Relaxed structures: V4Ni2P3

The outermost plane of V on both faces of a (010) film of V4Ni2P3 was replaced by Nb, Ta or W. The film has 18 atoms in its cell. They relaxed, at the in-plane lattice that an earlier step gave it.

A (010) film of V4Ni2P3, about 10 Å thick ({10-10} on the underlying hexagonal axes), relaxed in PBEsol:
18
Lattice="3.3417 0 0 0 5.9892 0 0 0 22.4025" pbc="T T F"
V 0 5.133 6.703
P 1.671 3.382 6.756
Ni 1.671 1.269 7.294
V 1.671 5.017 8.547
P 0 0.666 8.589
V 0 3.013 8.63
Ni 1.671 1.282 9.962
P 1.671 3.496 10.35
V 0 5.307 10.692
V 0 2.312 11.71
P 1.671 0.501 12.052
Ni 1.671 4.277 12.44
V 0 0.018 13.773
P 0 3.66 13.813
V 1.671 2.022 13.856
Ni 1.671 4.264 15.108
P 1.671 0.387 15.646
V 0 2.138 15.7

A (010) film of V4Ni2P3, about 10 Å thick ({10-10} on the underlying hexagonal axes), relaxed in r2SCAN:
18
Lattice="3.3417 0 0 0 5.9892 0 0 0 22.4025" pbc="T T F"
V 0 5.151 6.641
P 1.671 3.378 6.712
Ni 1.671 1.263 7.257
V 1.671 5.009 8.514
P 0 0.672 8.567
V 0 3.016 8.602
Ni 1.671 1.28 9.954
P 1.671 3.489 10.344
V 0 5.306 10.684
V 0 2.311 11.719
P 1.671 0.494 12.059
Ni 1.671 4.275 12.448
V 0 0.021 13.801
P 0 3.667 13.835
V 1.671 2.015 13.888
Ni 1.671 4.258 15.145
P 1.671 0.383 15.69
V 0 2.156 15.761

A (010) film of V4Ni2P3, about 10 Å thick ({10-10} on the underlying hexagonal axes), with Nb for the outermost V, relaxed in PBEsol:
18
Lattice="3.3417 0 0 0 5.9892 0 0 0 21.9976" pbc="T T F"
Nb 0 5.209 6.305
P 1.671 3.344 6.525
Ni 1.671 1.262 7.077
V 1.671 5.004 8.331
P 0 0.666 8.404
V 0 3.016 8.418
Ni 1.671 1.28 9.76
P 1.671 3.486 10.146
V 0 5.296 10.482
V 0 2.302 11.516
P 1.671 0.491 11.851
Ni 1.671 4.275 12.237
V 0 0.021 13.58
P 0 3.661 13.594
V 1.671 2.01 13.667
Ni 1.671 4.257 14.921
P 1.671 0.35 15.473
Nb 0 2.214 15.693

A (010) film of V4Ni2P3, about 10 Å thick ({10-10} on the underlying hexagonal axes), with Nb for the outermost V, relaxed in r2SCAN:
18
Lattice="3.3417 0 0 0 5.9892 0 0 0 21.9976" pbc="T T F"
Nb 0 5.22 6.252
P 1.671 3.341 6.479
Ni 1.671 1.262 7.044
V 1.671 4.998 8.306
P 0 0.67 8.38
V 0 3.022 8.388
Ni 1.671 1.279 9.752
P 1.671 3.477 10.142
V 0 5.295 10.47
V 0 2.3 11.527
P 1.671 0.482 11.855
Ni 1.671 4.273 12.245
V 0 0.027 13.609
P 0 3.665 13.618
V 1.671 2.003 13.692
Ni 1.671 4.257 14.953
P 1.671 0.346 15.519
Nb 0 2.225 15.746

A (010) film of V4Ni2P3, about 10 Å thick ({10-10} on the underlying hexagonal axes), with Ta for the outermost V, relaxed in PBEsol:
18
Lattice="3.3417 0 0 0 5.9892 0 0 0 21.9976" pbc="T T F"
Ta 0 5.221 6.319
P 1.671 3.342 6.504
Ni 1.671 1.243 7.034
V 1.671 5.008 8.339
P 0 0.676 8.407
V 0 3.022 8.411
Ni 1.671 1.279 9.758
P 1.671 3.482 10.146
V 0 5.291 10.482
V 0 2.296 11.516
P 1.671 0.488 11.852
Ni 1.671 4.273 12.24
V 0 0.027 13.586
P 0 3.671 13.59
V 1.671 2.014 13.658
Ni 1.671 4.238 14.963
P 1.671 0.347 15.494
Ta 0 2.226 15.678

A (010) film of V4Ni2P3, about 10 Å thick ({10-10} on the underlying hexagonal axes), with Ta for the outermost V, relaxed in r2SCAN:
18
Lattice="3.3417 0 0 0 5.9892 0 0 0 21.9976" pbc="T T F"
Ta 0 5.232 6.27
P 1.671 3.342 6.455
Ni 1.671 1.242 6.993
V 1.671 5.002 8.315
P 0 0.68 8.38
V 0 3.027 8.38
Ni 1.671 1.277 9.749
P 1.671 3.473 10.141
V 0 5.289 10.471
V 0 2.295 11.526
P 1.671 0.478 11.856
Ni 1.671 4.271 12.249
V 0 0.032 13.617
P 0 3.674 13.617
V 1.671 2.008 13.682
Ni 1.671 4.237 15.005
P 1.671 0.347 15.542
Ta 0 2.238 15.727

A (010) film of V4Ni2P3, about 10 Å thick ({10-10} on the underlying hexagonal axes), with W for the outermost V, relaxed in PBEsol:
18
Lattice="3.3417 0 0 0 5.9892 0 0 0 21.9976" pbc="T T F"
P 1.671 3.347 6.481
W 0 5.158 6.454
Ni 1.671 1.253 7.022
V 1.671 5.007 8.334
P 0 0.68 8.395
V 0 3.017 8.438
Ni 1.671 1.286 9.754
P 1.671 3.497 10.147
V 0 5.318 10.499
V 0 2.324 11.498
P 1.671 0.502 11.85
Ni 1.671 4.281 12.243
V 0 0.022 13.559
P 0 3.675 13.602
V 1.671 2.013 13.663
Ni 1.671 4.247 14.975
P 1.671 0.353 15.517
W 0 2.163 15.543

A (010) film of V4Ni2P3, about 10 Å thick ({10-10} on the underlying hexagonal axes), with W for the outermost V, relaxed in r2SCAN:
18
Lattice="3.3417 0 0 0 5.9892 0 0 0 21.9976" pbc="T T F"
P 1.671 3.348 6.436
W 0 5.168 6.411
Ni 1.671 1.254 6.981
V 1.671 5.002 8.31
P 0 0.685 8.367
V 0 3.018 8.414
Ni 1.671 1.283 9.745
P 1.671 3.488 10.143
V 0 5.318 10.488
V 0 2.323 11.51
P 1.671 0.493 11.854
Ni 1.671 4.277 12.252
V 0 0.023 13.584
P 0 3.68 13.631
V 1.671 2.008 13.688
Ni 1.671 4.249 15.017
P 1.671 0.353 15.562
W 0 2.173 15.587
